Relaxed structures: P4/mmm TaRu(111) on I4/mcm BaTe2(101)

7 cells of TaRu(111) on 3 of BaTe2(101), with [3-2-1] along [10-1]; the film is strained by +4.1% and −1.1% in the plane and −1.2% along its normal. The learned potential PET-MAD placed the film on the substrate, for up to three pairs of terminations. DFT then relaxed up to 6 Å on each side of the interface, with the rest of the substrate held and the rest of the film rigid, and the same atoms of each slab alone.

The interface (24 Ba, 49 Ru, 49 Ta and 48 Te atoms), relaxed in r2SCAN+rVV10:
170
Lattice="-9.7266 6.1039 0 -0.8824 -12.2078 0 0 0 48" pbc="T T F"
Te -3.507 -6.352 7.115
Te -6.455 -0.248 7.115
Te -9.403 5.856 7.115
Ba -3.322 -10.136 7.844
Ba -6.27 -4.032 7.844
Ba -9.218 2.072 7.844
Te -5.899 -7.662 8.263
Te -8.847 -1.558 8.263
Te -2.068 -1.558 8.263
Te -1.107 -8.9 10.11
Te -4.054 -2.796 10.11
Te -7.003 3.308 10.11
Ba -10.292 -6.286 10.582
Ba -3.513 -6.286 10.582
Ba -6.461 -0.182 10.582
Te -6.916 -5.294 11.225
Te -9.864 0.81 11.225
Te -3.085 0.81 11.225
Te -3.981 -9.098 12.815
Te -6.929 -2.994 12.815
Te -9.877 3.11 12.815
Ba -0.592 -8.136 13.449
Ba -3.54 -2.033 13.449
Ba -6.488 4.071 13.449
Te -9.71 -5.503 14.083
Te -2.931 -5.503 14.083
Te -5.88 0.601 14.083
Te -5.03 -6.516 15.62
Te -7.979 -0.412 15.62
Te -1.2 -0.413 15.62
Ba -7.37 -3.883 16.255
Ba -0.592 -3.883 16.255
Ba -3.54 2.221 16.255
Te -1.033 -9.025 16.889
Te -3.981 -2.921 16.889
Te -6.929 3.183 16.889
Te -7.811 -6.694 18.426
Te -1.033 -6.694 18.426
Te -3.981 -0.59 18.426
Ba -4.422 -5.733 19.06
Ba -7.37 0.371 19.06
Ba -0.592 0.371 19.06
Te -3.814 -9.203 19.694
Te -6.762 -3.099 19.694
Te -9.71 3.005 19.694
Te -8.861 -4.113 21.231
Te -2.082 -4.113 21.231
Te -5.03 1.991 21.231
Ba -1.474 -7.583 21.865
Ba -4.422 -1.479 21.865
Ba -7.37 4.625 21.865
Te -4.863 -6.621 22.499
Te -7.811 -0.517 22.499
Te -1.033 -0.517 22.499
Te -4.82 -4.141 23.889
Te -1.909 -10.301 23.95
Te -7.803 1.798 24.138
Ba -8.192 -3.492 24.534
Ba -1.484 -3.503 24.529
Ba -4.441 2.342 24.643
Te -8.081 -6.916 25.317
Te -1.446 -6.879 25.28
Te -4.102 -1.112 25.356
Ba -4.687 -6.237 26.464
Ba -0.818 -0.091 26.703
Ba -8.49 -0.176 27.265
Te -9.562 -3.577 27.814
Te -3.451 -8.962 27.999
Te -1.754 -3.276 28.538
Te -6.114 -3.977 28.584
Te -4.574 0.169 28.614
Te -7.143 3.774 28.566
Ru -1.31 -8.314 29.688
Ru -8.184 -5.726 29.74
Ru -3.825 -4.873 29.797
Ru -6.413 -1.484 29.819
Ru -2.12 -0.672 29.83
Ru -9.109 2.143 29.815
Ru -4.737 2.94 29.767
Ta -5.823 -6.675 30.328
Ta -1.419 -5.867 30.297
Ta -8.517 -3.088 30.346
Ta -3.188 -10.28 30.407
Ta -4.084 -2.341 30.39
Ta -6.772 1.178 30.407
Ta -9.402 4.742 30.365
Ru -8.828 -0.568 31.307
Ru -0.87 -11.05 31.359
Ru -3.532 -7.54 31.365
Ru -6.217 -4.07 31.441
Ru -1.755 -3.256 31.445
Ru -4.41 0.324 31.439
Ru -7.044 3.766 31.41
Ta -1.157 -8.404 32.209
Ta -8.212 -5.764 32.241
Ta -5.536 -9.265 32.279
Ta -3.799 -4.945 32.27
Ta -6.474 -1.436 32.301
Ta -2.029 -0.59 32.308
Ta -9.123 2.062 32.287
Ru -5.89 -6.683 33.019
Ru -1.446 -5.826 33.013
Ru -8.546 -3.18 33.039
Ru -4.129 -2.338 33.023
Ru -6.779 1.165 33.038
Ru -9.361 4.681 33.044
Ru -3.187 -10.146 33.07
Ta -3.398 -7.409 34.025
Ta -10.478 -4.783 34.026
Ta -8.739 -0.446 34.024
Ta -6.064 -3.935 34.068
Ta -1.639 -3.044 34.061
Ta -4.285 0.442 34.072
Ta -6.929 3.929 34.057
Ru -5.333 -9.015 34.907
Ru -0.912 -8.143 34.907
Ru -7.986 -5.527 34.907
Ru -3.565 -4.655 34.907
Ru -6.218 -1.168 34.907
Ru -1.797 -0.295 34.907
Ru -8.871 2.32 34.907
Ta -2.905 -9.829 35.803
Ta -5.558 -6.341 35.803
Ta -1.138 -5.469 35.803
Ta -8.211 -2.853 35.803
Ta -3.791 -1.981 35.803
Ta -6.444 1.507 35.803
Ta -9.097 4.995 35.803
Ru -7.545 -8.005 36.772
Ru -3.125 -7.133 36.772
Ru -10.198 -4.518 36.772
Ru -5.778 -3.646 36.772
Ru -1.357 -2.774 36.772
Ru -8.431 -0.157 36.772
Ru -4.01 0.714 36.772
Ta -5.189 -8.88 37.612
Ta -0.768 -8.008 37.612
Ta -7.842 -5.392 37.612
Ta -3.421 -4.52 37.612
Ta -6.074 -1.032 37.612
Ta -1.654 -0.16 37.612
Ta -8.727 2.455 37.612
Ru -2.792 -9.726 38.458
Ru -5.445 -6.238 38.458
Ru -1.024 -5.366 38.458
Ru -8.098 -2.75 38.458
Ru -3.677 -1.878 38.458
Ru -6.33 1.61 38.458
Ru -8.983 5.098 38.458
Ta -7.502 -7.982 39.564
Ta -3.081 -7.11 39.564
Ta -10.155 -4.494 39.564
Ta -5.734 -3.622 39.564
Ta -1.314 -2.75 39.564
Ta -8.387 -0.134 39.564
Ta -3.967 0.738 39.564
Ru -5.135 -8.852 40.173
Ru -0.714 -7.98 40.173
Ru -7.788 -5.364 40.173
Ru -3.367 -4.492 40.173
Ru -6.02 -1.004 40.173
Ru -1.6 -0.132 40.173
Ru -8.673 2.484 40.173
Ta -2.788 -9.734 40.944
Ta -5.44 -6.246 40.944
Ta -1.02 -5.374 40.944
Ta -8.094 -2.758 40.944
Ta -3.673 -1.886 40.944
Ta -6.326 1.602 40.944
Ta -8.979 5.09 40.944

The strained slab of P4/mmm TaRu(111) alone (49 Ru and 49 Ta atoms), relaxed in r2SCAN+rVV10:
98
Lattice="-9.7266 6.1039 0 -0.8824 -12.2078 0 0 0 25.6" pbc="T T F"
Ru -1.247 -8.387 7.259
Ru -8.318 -5.771 7.26
Ru -3.901 -4.899 7.258
Ru -6.554 -1.411 7.259
Ru -2.134 -0.534 7.26
Ru -9.205 2.075 7.26
Ru -4.787 2.947 7.258
Ta -3.228 -10.08 7.845
Ta -5.882 -6.593 7.846
Ta -1.46 -5.72 7.845
Ta -8.536 -3.106 7.844
Ta -4.114 -2.232 7.844
Ta -6.768 1.253 7.845
Ta -9.422 4.743 7.844
Ru -0.93 -10.992 8.784
Ru -3.582 -7.504 8.791
Ru -6.239 -4.015 8.787
Ru -1.812 -3.138 8.787
Ru -8.89 -0.528 8.785
Ru -4.471 0.339 8.787
Ru -7.126 3.833 8.786
Ta -5.599 -9.212 9.622
Ta -1.177 -8.34 9.626
Ta -8.251 -5.725 9.627
Ta -3.83 -4.851 9.622
Ta -6.485 -1.364 9.627
Ta -2.063 -0.491 9.627
Ta -9.136 2.123 9.627
Ru -3.261 -10.107 10.492
Ru -5.913 -6.621 10.491
Ru -1.495 -5.749 10.49
Ru -8.566 -3.133 10.492
Ru -4.146 -2.263 10.491
Ru -6.797 1.228 10.492
Ru -9.453 4.714 10.491
Ta -0.809 -10.858 11.454
Ta -3.462 -7.369 11.454
Ta -6.114 -3.883 11.454
Ta -1.695 -3.011 11.454
Ta -8.769 -0.394 11.454
Ta -4.347 0.479 11.454
Ta -7 3.966 11.454
Ru -5.42 -9.007 12.323
Ru -1 -8.135 12.323
Ru -8.073 -5.519 12.323
Ru -3.653 -4.647 12.323
Ru -6.306 -1.159 12.323
Ru -1.885 -0.287 12.323
Ru -8.959 2.329 12.323
Ta -2.993 -9.82 13.22
Ta -5.646 -6.332 13.22
Ta -1.225 -5.46 13.22
Ta -8.299 -2.844 13.22
Ta -3.878 -1.972 13.22
Ta -6.531 1.515 13.22
Ta -9.184 5.003 13.22
Ru -3.212 -7.125 14.188
Ru -10.286 -4.509 14.188
Ru -5.865 -3.637 14.188
Ru -1.445 -2.765 14.188
Ru -8.518 -0.149 14.188
Ru -4.098 0.723 14.188
Ru -6.751 4.211 14.188
Ta -5.277 -8.872 15.028
Ta -0.856 -8 15.028
Ta -7.93 -5.384 15.028
Ta -3.509 -4.512 15.028
Ta -6.162 -1.024 15.028
Ta -1.741 -0.152 15.028
Ta -8.815 2.464 15.028
Ru -2.88 -9.717 15.874
Ru -5.533 -6.229 15.874
Ru -1.112 -5.357 15.874
Ru -8.186 -2.741 15.874
Ru -3.765 -1.869 15.874
Ru -6.418 1.619 15.874
Ru -9.071 5.107 15.874
Ta -7.59 -7.974 16.981
Ta -3.169 -7.102 16.981
Ta -10.243 -4.486 16.981
Ta -5.822 -3.614 16.981
Ta -1.401 -2.742 16.981
Ta -8.475 -0.126 16.981
Ta -4.054 0.746 16.981
Ru -5.223 -8.843 17.59
Ru -0.802 -7.971 17.59
Ru -7.876 -5.355 17.59
Ru -3.455 -4.483 17.59
Ru -6.108 -0.995 17.59
Ru -1.688 -0.123 17.59
Ru -8.761 2.493 17.59
Ta -2.875 -9.726 18.36
Ta -5.528 -6.238 18.36
Ta -1.108 -5.366 18.36
Ta -8.181 -2.75 18.36
Ta -3.761 -1.878 18.36
Ta -6.414 1.61 18.36
Ta -9.067 5.098 18.36

The interface (24 Ba, 49 Ru, 49 Ta and 48 Te atoms), relaxed in r2SCAN+rVV10:
170
Lattice="-9.7266 6.1039 0 -0.8824 -12.2078 0 0 0 48" pbc="T T F"
Te -3.507 -6.352 6.991
Te -6.455 -0.248 6.991
Te -9.403 5.856 6.991
Ba -3.322 -10.136 7.72
Ba -6.27 -4.032 7.72
Ba -9.218 2.072 7.72
Te -5.899 -7.662 8.139
Te -8.847 -1.558 8.139
Te -2.068 -1.558 8.139
Te -1.107 -8.9 9.985
Te -4.054 -2.796 9.985
Te -7.003 3.308 9.985
Ba -10.292 -6.286 10.458
Ba -3.513 -6.286 10.458
Ba -6.461 -0.182 10.458
Te -6.916 -5.294 11.101
Te -9.864 0.81 11.101
Te -3.085 0.81 11.101
Te -3.981 -9.098 12.691
Te -6.929 -2.994 12.691
Te -9.877 3.11 12.691
Ba -0.592 -8.136 13.325
Ba -3.54 -2.033 13.325
Ba -6.488 4.071 13.325
Te -9.71 -5.503 13.959
Te -2.931 -5.503 13.959
Te -5.88 0.601 13.959
Te -5.03 -6.516 15.496
Te -7.979 -0.412 15.496
Te -1.2 -0.413 15.496
Ba -7.37 -3.883 16.13
Ba -0.592 -3.883 16.13
Ba -3.54 2.221 16.13
Te -1.033 -9.025 16.764
Te -3.981 -2.921 16.764
Te -6.929 3.183 16.764
Te -7.811 -6.694 18.302
Te -1.033 -6.694 18.302
Te -3.981 -0.59 18.302
Ba -4.422 -5.733 18.936
Ba -7.37 0.371 18.936
Ba -0.592 0.371 18.936
Te -3.814 -9.203 19.57
Te -6.762 -3.099 19.57
Te -9.71 3.005 19.57
Te -8.861 -4.113 21.107
Te -2.082 -4.113 21.107
Te -5.03 1.991 21.107
Ba -1.474 -7.583 21.741
Ba -4.422 -1.479 21.741
Ba -7.37 4.625 21.741
Te -4.863 -6.621 22.375
Te -7.811 -0.517 22.375
Te -1.033 -0.517 22.375
Te -7.812 1.936 23.802
Te -1.894 -10.433 23.928
Te -4.769 -4.289 23.963
Ba -4.458 2.764 24.415
Ba -8.193 -3.602 24.477
Ba -1.441 -3.404 24.513
Te -4.492 -0.76 25.107
Te -7.864 -7.002 25.213
Te -0.654 -7 25.229
Te -2.812 -8.296 26.809
Ba -7.512 0.343 26.784
Ba -2.06 0.424 27.02
Ba -5.243 -5.854 27.152
Te -5.813 -2.54 27.988
Te -2.095 -4.632 28.077
Te -4.914 2.327 28.146
Te -8.754 3.788 28.06
Te -9.326 -4.82 28.391
Ta -2.799 -8.059 29.615
Ta -5.215 -0.084 29.612
Ta -7.554 -7.094 29.753
Ta -8.075 -2.705 29.761
Ta -9.562 1.549 29.838
Ta -3.758 -3.253 29.889
Ta -0.514 -0.4 29.86
Ru -0.997 -9.681 30.541
Ru -6.182 -4.213 30.519
Ru -5.167 -8.797 30.551
Ru -3.003 -0.834 30.563
Ru -7.615 -0.194 30.643
Ru -2.291 -5.698 30.657
Ru -8.74 3.857 30.808
Ta -4.87 -6.328 31.249
Ta -2.498 1.566 31.238
Ta -10.053 -1.141 31.331
Ta -6.836 2.229 31.315
Ta -8.773 -5.386 31.351
Ta -1.587 -2.837 31.631
Ta -5.586 -1.921 31.782
Ru -4.949 0.739 32.152
Ru -2.825 -8.164 32.318
Ru -7.267 -7.473 32.341
Ru -8.126 -2.695 32.264
Ru -0.674 -0.132 32.301
Ru -9.426 1.376 32.376
Ru -4.011 -3.989 32.459
Ta -6.682 -4.831 33.141
Ta -0.838 -9.937 33.225
Ta -5.301 -9.077 33.183
Ta -2.235 -5.739 33.228
Ta -3.235 -1.16 33.305
Ta -7.461 -0.281 33.338
Ta -8.936 3.893 33.328
Ru -2.538 1.462 33.925
Ru -4.721 -6.569 34.031
Ru -10.037 -1.233 33.981
Ru -6.892 2.259 33.98
Ru -9.018 -5.885 34.211
Ru -1.632 -3.32 34.251
Ru -5.873 -2.422 34.256
Ta -2.938 -8.486 35.031
Ta -7.232 -7.614 35.031
Ta -4.075 -4.126 35.031
Ta -8.37 -3.254 35.031
Ta -0.918 -0.638 35.031
Ta -5.213 0.234 35.031
Ta -9.507 1.106 35.031
Ru -1.15 -10.318 35.927
Ru -2.287 -5.958 35.927
Ru -6.582 -5.086 35.927
Ru -3.424 -1.598 35.927
Ru -7.719 -0.726 35.927
Ru -4.562 2.762 35.927
Ru -8.857 3.634 35.927
Ta -4.782 -6.885 36.789
Ta -9.076 -6.013 36.789
Ta -1.625 -3.397 36.789
Ta -5.919 -2.525 36.789
Ta -10.214 -1.653 36.789
Ta -2.762 0.963 36.789
Ta -7.057 1.835 36.789
Ru -2.994 -8.683 37.75
Ru -7.288 -7.811 37.75
Ru -4.131 -4.323 37.75
Ru -8.426 -3.451 37.75
Ru -0.974 -0.835 37.75
Ru -5.269 0.037 37.75
Ru -9.563 0.909 37.75
Ta -1.184 -10.431 38.641
Ta -2.322 -6.071 38.641
Ta -6.616 -5.199 38.641
Ta -3.459 -1.711 38.641
Ta -7.754 -0.839 38.641
Ta -4.596 2.649 38.641
Ta -8.891 3.521 38.641
Ru -4.81 -6.996 39.416
Ru -9.105 -6.124 39.416
Ru -1.653 -3.508 39.416
Ru -5.947 -2.636 39.416
Ru -10.242 -1.765 39.416
Ru -2.79 0.852 39.416
Ru -7.085 1.723 39.416
Ta -3.008 -8.697 40.429
Ta -7.302 -7.825 40.429
Ta -4.145 -4.337 40.429
Ta -8.44 -3.465 40.429
Ta -0.988 -0.849 40.429
Ta -5.283 0.023 40.429
Ta -9.577 0.895 40.429
Ru -1.206 -10.499 41.024
Ru -2.344 -6.139 41.024
Ru -6.638 -5.268 41.024
Ru -3.481 -1.779 41.024
Ru -7.776 -0.908 41.024
Ru -4.619 2.58 41.024
Ru -8.913 3.452 41.024

The strained slab of P4/mmm TaRu(111) alone (49 Ru and 49 Ta atoms), relaxed in r2SCAN+rVV10:
98
Lattice="-9.7266 6.1039 0 -0.8824 -12.2078 0 0 0 25.6" pbc="T T F"
Ta -2.586 -8.198 7.213
Ta -6.882 -7.326 7.213
Ta -3.724 -3.838 7.214
Ta -8.019 -2.965 7.213
Ta -0.567 -0.352 7.212
Ta -4.862 0.52 7.213
Ta -9.157 1.393 7.213
Ru -0.777 -9.89 8.011
Ru -5.073 -9.019 8.011
Ru -1.915 -5.531 8.013
Ru -6.21 -4.658 8.012
Ru -3.053 -1.172 8.013
Ru -7.347 -0.299 8.013
Ru -8.485 4.06 8.012
Ta -4.39 -6.411 8.567
Ta -8.684 -5.538 8.566
Ta -1.233 -2.923 8.569
Ta -5.527 -2.05 8.57
Ta -9.822 -1.178 8.569
Ta -2.37 1.437 8.565
Ta -6.665 2.309 8.567
Ru -2.56 -8.115 9.68
Ru -6.855 -7.242 9.68
Ru -3.697 -3.754 9.681
Ru -7.99 -2.88 9.681
Ru -0.538 -0.263 9.679
Ru -4.833 0.607 9.68
Ru -9.128 1.48 9.681
Ta -0.774 -9.921 10.591
Ta -5.069 -9.047 10.591
Ta -1.912 -5.561 10.592
Ta -6.208 -4.688 10.592
Ta -3.049 -1.197 10.594
Ta -7.345 -0.325 10.594
Ta -8.484 4.033 10.592
Ru -4.387 -6.461 11.37
Ru -8.682 -5.591 11.372
Ru -1.232 -2.977 11.374
Ru -5.525 -2.103 11.372
Ru -9.821 -1.234 11.374
Ru -2.365 1.39 11.368
Ru -6.661 2.262 11.369
Ta -2.682 -8.382 12.375
Ta -6.976 -7.51 12.375
Ta -3.819 -4.022 12.375
Ta -8.114 -3.15 12.375
Ta -0.662 -0.534 12.375
Ta -4.957 0.338 12.375
Ta -9.251 1.21 12.375
Ru -0.894 -10.214 13.271
Ru -5.188 -9.342 13.271
Ru -2.031 -5.854 13.271
Ru -6.326 -4.982 13.271
Ru -3.169 -1.494 13.271
Ru -7.463 -0.622 13.271
Ru -8.601 3.738 13.271
Ta -4.526 -6.781 14.133
Ta -8.821 -5.909 14.133
Ta -1.369 -3.293 14.133
Ta -5.663 -2.421 14.133
Ta -9.958 -1.549 14.133
Ta -2.506 1.066 14.133
Ta -6.801 1.938 14.133
Ru -2.738 -8.579 15.094
Ru -7.032 -7.707 15.094
Ru -3.875 -4.219 15.094
Ru -8.17 -3.347 15.094
Ru -0.718 -0.731 15.094
Ru -5.013 0.141 15.094
Ru -9.307 1.013 15.094
Ta -0.928 -10.327 15.985
Ta -5.223 -9.455 15.985
Ta -2.066 -5.967 15.985
Ta -6.36 -5.095 15.985
Ta -3.203 -1.607 15.985
Ta -7.498 -0.735 15.985
Ta -8.635 3.625 15.985
Ru -4.554 -6.893 16.76
Ru -8.849 -6.021 16.76
Ru -1.397 -3.405 16.76
Ru -5.691 -2.533 16.76
Ru -9.986 -1.661 16.76
Ru -2.534 0.955 16.76
Ru -6.829 1.827 16.76
Ta -2.752 -8.593 17.773
Ta -7.046 -7.721 17.773
Ta -3.889 -4.233 17.773
Ta -8.184 -3.361 17.773
Ta -0.732 -0.745 17.773
Ta -5.027 0.127 17.773
Ta -9.321 0.999 17.773
Ru -0.95 -10.396 18.368
Ru -2.088 -6.036 18.368
Ru -6.382 -5.164 18.368
Ru -3.225 -1.676 18.368
Ru -7.52 -0.804 18.368
Ru -4.363 2.684 18.368
Ru -8.657 3.556 18.368
